Relaxed surfaces of BaSi4Al20Sr5 (P4/mmm)

Miller indices refer to the conventional cell with roughly a = 4.5 Å, c = 32.8 Å. A slab's termination, or an adsorbate's site, needn't be the most stable one. Unless it was free, the lattice is the bulk crystal's, which may come from another functional.

A (001) slab (40 Al, 2 Ba, 8 Si and 10 Sr atoms), relaxed in r2SCAN:
60
Lattice="6.3011 0 0 0 6.3011 0 0 0 48.7159" pbc="T T F"
Ba 0 0 7.954
Si 3.151 0 9.184
Si 0 3.151 9.184
Al 1.631 1.631 10.588
Al 4.67 1.631 10.588
Al 1.631 4.67 10.588
Al 4.67 4.67 10.588
Al 0 0 12.025
Al 3.151 3.151 12.158
Sr 3.151 0 13.342
Sr 0 3.151 13.342
Al 0 0 14.659
Al 3.151 3.151 14.742
Al 1.559 1.559 16.195
Al 4.742 1.559 16.195
Al 1.559 4.742 16.195
Al 4.742 4.742 16.195
Al 3.151 0 17.694
Al 0 3.151 17.694
Sr 0 0 18.941
Sr 3.151 3.151 18.925
Al 3.151 0 20.32
Al 0 3.151 20.32
Al 1.577 1.577 21.749
Al 4.724 1.577 21.749
Al 1.577 4.724 21.749
Al 4.724 4.724 21.749
Si 0 0 23.123
Si 3.151 3.151 23.127
Sr 3.151 0 24.358
Sr 0 3.151 24.358
Si 0 0 25.588
Si 3.151 3.151 25.593
Al 1.574 1.574 26.967
Al 4.727 1.574 26.967
Al 1.574 4.727 26.967
Al 4.727 4.727 26.967
Al 3.151 0 28.396
Al 0 3.151 28.396
Sr 0 0 29.791
Sr 3.151 3.151 29.774
Al 3.151 0 31.022
Al 0 3.151 31.022
Al 1.592 1.592 32.52
Al 4.709 1.592 32.52
Al 1.592 4.709 32.52
Al 4.709 4.709 32.52
Al 0 0 33.974
Al 3.151 3.151 34.056
Sr 3.151 0 35.374
Sr 0 3.151 35.374
Al 0 0 36.558
Al 3.151 3.151 36.69
Al 1.52 1.52 38.128
Al 4.782 1.52 38.128
Al 1.52 4.782 38.128
Al 4.782 4.782 38.128
Si 3.151 0 39.532
Si 0 3.151 39.532
Ba 3.151 3.151 40.762

A (001) slab (20 Al, 1 Ba, 4 Si and 5 Sr atoms), relaxed in r2SCAN with the first 21 atoms held:
30
Lattice="4.4556 0 0 0 4.4556 0 0 0 47.3463" pbc="T T F"
Al 0 0 13.344
Al 2.228 0 14.83
Al 0 2.228 14.83
Al 2.228 2.228 16.317
Sr 0 0 17.569
Al 2.228 2.228 18.952
Al 2.228 0 20.379
Al 0 2.228 20.379
Si 0 0 21.753
Sr 2.228 2.228 22.988
Si 0 0 24.223
Al 2.228 0 25.598
Al 0 2.228 25.598
Al 2.228 2.228 27.025
Sr 0 0 28.408
Al 2.228 2.228 29.659
Al 2.228 0 31.147
Al 0 2.228 31.147
Al 0 0 32.633
Sr 2.228 2.228 33.914
Al 0 0 35.254
Si 2.228 2.228 7.927
Al 2.228 0 9.183
Al 0 2.228 9.183
Al 0 0 10.743
Sr 2.228 2.228 11.898
Al 2.228 0 36.692
Al 0 2.228 36.692
Si 2.228 2.228 38.125
Ba 0 0 39.333
